Relaxed crystal structures

MgSnN2 (Cmmm), relaxed in HSE06:
{"group": "Cmmm", "cell": {"a": 8.337, "b": 8.189, "c": 3.382}, "sites": [["Sn", "4g", 0.1781, 0, 0], ["N", "4i", 0, 0.1794, 0], ["N", "4h", 0.3169, 0, 0.5], ["Mg", "4j", 0, 0.3214, 0.5]]}

Mg2SbN3 (P42/mnm), relaxed in HSE06:
{"group": "P4_2/mnm", "cell": {"a": 5.751, "c": 10.167}, "sites": [["Sb", "4f", 0.184, 0.184, 0], ["N", "4g", 0.1729, 0.8271, 0], ["Mg", "8j", 0.176, 0.176, 0.332], ["N", "8j", 0.3107, 0.3107, 0.161]]}

MgSnN2 (P4/m), relaxed in HSE06:
{"group": "P4/m", "cell": {"a": 8.669, "c": 3.475}, "sites": [["Sn", "4j", 0.2866, 0.1199, 0], ["N", "4j", 0.1118, 0.2831, 0], ["N", "4k", 0.3833, 0.2086, 0.5], ["Mg", "4k", 0.2034, 0.3827, 0.5]]}

MgSnN2 (Pbam), relaxed in HSE06:
{"group": "Pbam", "cell": {"a": 11.957, "b": 5.512, "c": 3.393}, "sites": [["Mg", "4g", 0.0862, 0.3142, 0], ["N", "4g", 0.0876, 0.7005, 0], ["N", "4h", 0.1695, 0.1949, 0.5], ["Sn", "4h", 0.1674, 0.8205, 0.5]]}

MgSnN2 (P21/c), relaxed in HSE06:
{"group": "P2_1/c", "cell": {"a": 5.766, "b": 6.794, "c": 5.917, "beta": 90.44}, "sites": [["Sn", "4e", 0.8207, 0.1342, 0.0899], ["N", "4e", 0.1849, 0.1297, 0.0869], ["Mg", "4e", 0.6799, 0.6332, 0.0883], ["N", "4e", 0.313, 0.635, 0.0922]]}

CuMgN (P63/mmc), relaxed in HSE06:
{"group": "P6_3/mmc", "cell": {"a": 3.613, "c": 7.413}, "sites": [["Cu", "2a", 0, 0, 0], ["N", "2b", 0, 0, 0.25], ["Mg", "2c", "1/3", "2/3", 0.25]]}

MgSnN2 (Pbam), relaxed in HSE06:
{"group": "Pbam", "cell": {"a": 11.879, "b": 5.604, "c": 3.394}, "sites": [["Sn", "4g", 0.089, 0.3144, 0], ["N", "4g", 0.0855, 0.6895, 0], ["N", "4h", 0.167, 0.1882, 0.5], ["Mg", "4h", 0.1644, 0.813, 0.5]]}
